Relaxed point defects in HfMg2Te4 (Cmmm)

Each is one defect in a periodic cell, named by the atoms that it adds and removes. Nearby atoms may have rearranged, and its site needn't be the most stable one. Unless it was free, the lattice is the bulk crystal's, which may come from another functional.

One interstitial Li atom (Hf8LiMg16Te32), relaxed in r2SCAN+rVV10 with the lattice free:
57
Lattice="-8.3912 0 -8.1859 0 0 -16.3718 -16.7825 -11.8486 -16.3718" pbc="T T T"
Te -23.127 -11.828 -38.871
Li -20.991 -11.828 -36.825
Te -23.128 -11.828 -34.782
Mg -18.873 -8.839 -34.762
Hf -16.795 -11.828 -32.734
Te -16.796 -8.918 -32.734
Te -23.109 -11.828 -30.7
Te -18.874 -11.828 -30.7
Mg -18.898 -8.859 -30.684
Mg -14.718 -8.838 -30.707
Hf -25.131 -11.828 -28.641
Hf -16.852 -11.828 -28.641
Te -16.787 -8.918 -28.642
Te -12.6 -8.823 -28.641
Hf -12.6 -5.903 -28.641
Te -12.6 -2.984 -28.641
Te -23.109 -11.828 -26.583
Te -18.874 -11.828 -26.583
Mg -18.897 -8.858 -26.599
Mg -14.719 -8.839 -26.576
Te -14.665 -5.903 -26.601
Te -10.535 -5.903 -26.601
Mg -10.481 -2.968 -26.576
Te -12.6 -8.818 -24.559
Te -12.6 -2.989 -24.559
Hf -16.797 -11.828 -24.548
Te -16.796 -8.918 -24.548
Hf -12.6 -5.903 -24.538
Te -8.404 -2.889 -24.548
Te -18.856 -11.828 -22.5
Mg -14.694 -8.859 -22.498
Mg -18.874 -8.838 -22.521
Te -14.67 -5.903 -22.502
Te -10.53 -5.903 -22.502
Mg -6.327 -2.968 -22.521
Mg -10.506 -2.948 -22.498
Te -16.805 -8.918 -20.456
Te -12.6 -8.818 -20.456
Hf -12.6 -5.903 -20.455
Te -12.6 -2.989 -20.456
Te -8.396 -2.888 -20.456
Te -18.855 -11.828 -18.41
Mg -14.695 -8.858 -18.413
Te -14.67 -5.903 -18.409
Te -10.53 -5.903 -18.409
Mg -6.328 -2.968 -18.391
Mg -10.506 -2.948 -18.413
Te -12.6 -8.818 -16.353
Hf -12.6 -5.903 -16.371
Te -12.6 -2.989 -16.353
Te -8.405 -2.889 -16.362
Te -14.665 -5.903 -14.31
Te -10.535 -5.903 -14.31
Mg -10.482 -2.968 -14.335
Mg -6.303 -2.948 -14.312
Te -8.413 -2.888 -12.27
Mg -6.304 -2.948 -10.228
